Relaxed structures: I-4 ZnIn2Te4(100) on Fm-3m LiI(100)

1 cell of ZnIn2Te4(100) on 4 of LiI(100), with [010] along [001]; the film is strained by −3.0% and −3.6% in the plane and +3.4% along its normal. The learned potential PET-MAD placed the film on the substrate, for up to three pairs of terminations. DFT then relaxed up to 6 Å on each side of the interface, with the rest of the substrate held and the rest of the film rigid, and the same atoms of each slab alone.

The interface (28 I, 16 In, 28 Li, 32 Te and 8 Zn atoms), relaxed in r2SCAN+rVV10:
112
Lattice="4.2215 4.2215 0 -8.443 8.443 0 0 0 60.48" pbc="T T F"
I -2.106 2.107 6.838
I -6.327 6.328 6.838
I -2.106 6.328 6.838
I -6.327 10.55 6.838
Li -4.216 4.223 7.104
Li 0.005 4.223 7.104
Li -8.438 8.444 7.104
Li -4.216 8.444 7.104
Li -2.097 2.118 9.767
Li -6.319 6.339 9.767
Li -2.097 6.339 9.767
Li -6.319 10.561 9.767
I -4.218 4.219 9.898
I 0.003 4.219 9.898
I -8.44 8.441 9.898
I -4.218 8.441 9.898
Li 0 0 12.817
I -2.111 2.111 12.817
I 2.111 2.111 12.817
Li -4.221 4.221 12.817
Li 0 4.221 12.817
I -6.332 6.332 12.817
I -2.111 6.332 12.817
Li -4.221 8.443 12.817
I 0 0 15.802
Li -2.111 2.111 15.802
Li 2.111 2.111 15.802
I -4.221 4.221 15.802
I 0 4.221 15.802
Li -6.332 6.332 15.802
Li -2.111 6.332 15.802
I -4.221 8.443 15.802
Li 0 0 18.787
I -2.111 2.111 18.787
I 2.111 2.111 18.787
Li -4.221 4.221 18.787
Li 0 4.221 18.787
I -6.332 6.332 18.787
I -2.111 6.332 18.787
Li -4.221 8.443 18.787
I 0.009 0.011 21.713
I -4.221 8.447 21.719
Li -2.102 2.138 21.815
Li 2.114 2.129 21.802
I 0.01 4.235 21.764
Li -6.329 6.335 21.84
Li -2.113 6.331 21.818
I -0.007 8.445 21.765
Li 0.02 0.024 24.495
Li -4.228 8.463 24.508
Li -4.268 4.304 24.628
Li 0.012 4.381 24.62
I -2.066 2.111 24.783
I -2.164 6.345 24.772
I -6.368 6.373 24.826
I -6.274 10.544 24.768
Te 0.069 3.475 27.644
Te -0.224 8.035 27.709
In -2.175 4.057 29.159
In 1.571 4.104 29.789
Zn -1.583 8.198 29.803
Te -2.091 10.512 30.841
Te -6.369 10.069 30.962
Te -1.833 6.049 31.182
Te 2.01 6.3 31.316
Zn 0.041 1.858 32.657
In -4.181 6.097 32.665
In -4.191 10.318 32.691
Te 0.028 4.135 34.036
Te -0.078 7.968 34.18
Te -8.158 8.317 34.356
Te -4.35 8.189 34.494
In 2.149 3.979 35.845
In -2.081 3.982 35.864
Zn -2.093 8.21 35.856
Te -2.082 10.467 37.216
Te -6.41 10.079 37.36
Te -1.825 6.206 37.536
Te 1.982 6.079 37.674
Zn 0.018 1.877 39.035
In -4.183 6.09 39.025
In -4.192 10.315 39.043
Te 0.028 4.135 40.396
Te -0.078 7.968 40.539
Te -8.158 8.317 40.715
Te -4.35 8.189 40.854
In -2.081 3.982 42.223
In 2.149 3.979 42.205
Zn -2.093 8.21 42.215
Te -2.082 10.467 43.575
Te -6.41 10.079 43.719
Te -1.825 6.206 43.895
Te 1.982 6.079 44.034
Zn 0.018 1.877 45.395
In -4.183 6.09 45.385
In -4.192 10.315 45.403
Te 0.028 4.135 46.755
Te -0.078 7.968 46.899
Te -8.158 8.317 47.075
Te -4.35 8.189 47.213
In -2.083 3.971 48.563
In 2.139 3.967 48.566
Zn -2.075 8.205 48.578
Te -2.282 10.441 49.966
Te -6.262 10.063 50.071
Te -1.79 6.175 50.274
Te 1.969 6.093 50.398
In -4.246 6.705 51.405
Zn 0.051 1.311 51.473
In -4.259 10.426 52.093
Te 4.145 4.232 53.611
Te -4.041 8.145 53.66

The strained slab of I-4 ZnIn2Te4(100) alone (16 In, 32 Te and 8 Zn atoms), relaxed in r2SCAN+rVV10:
56
Lattice="4.2215 4.2215 0 -8.443 8.443 0 0 0 40.32" pbc="T T F"
Te 0.108 3.794 7.118
Te -0.217 8.329 7.177
In -2.177 4.055 8.661
Zn -1.517 8.162 9.309
In 1.543 4.056 9.365
Te -2.082 10.476 10.384
Te -6.373 10.038 10.513
Te -1.811 6.034 10.71
Te 2.028 6.302 10.808
Zn 0.033 1.861 12.204
In -4.164 6.1 12.196
In -4.173 10.316 12.23
Te 0.032 4.136 13.572
Te -0.075 7.97 13.716
Te -8.154 8.319 13.892
Te -4.347 8.191 14.03
In -2.077 3.984 15.399
In 2.152 3.98 15.381
Zn -2.09 8.211 15.391
Te -2.079 10.468 16.752
Te -6.407 10.081 16.895
Te -1.822 6.208 17.071
Te 1.986 6.08 17.21
Zn 0.021 1.879 18.571
In -4.18 6.091 18.561
In -4.188 10.316 18.579
Te 0.032 4.136 19.931
Te -0.075 7.97 20.075
Te -8.154 8.319 20.251
Te -4.347 8.191 20.389
In 2.152 3.98 21.74
In -2.077 3.984 21.759
Zn -2.09 8.211 21.751
Te -2.079 10.468 23.111
Te -6.407 10.081 23.255
Te -1.822 6.208 23.431
Te 1.986 6.08 23.569
Zn 0.021 1.879 24.93
In -4.18 6.091 24.92
In -4.188 10.316 24.938
Te 0.032 4.136 26.291
Te -0.075 7.97 26.434
Te -8.154 8.319 26.61
Te -4.347 8.191 26.749
In -2.079 3.973 28.099
In 2.143 3.968 28.102
Zn -2.071 8.206 28.113
Te -2.278 10.442 29.502
Te -6.259 10.064 29.606
Te -1.786 6.176 29.81
Te 1.973 6.095 29.934
In -4.242 6.707 30.941
Zn 0.055 1.312 31.008
In -4.256 10.427 31.629
Te 4.149 4.234 33.147
Te -4.037 8.146 33.196
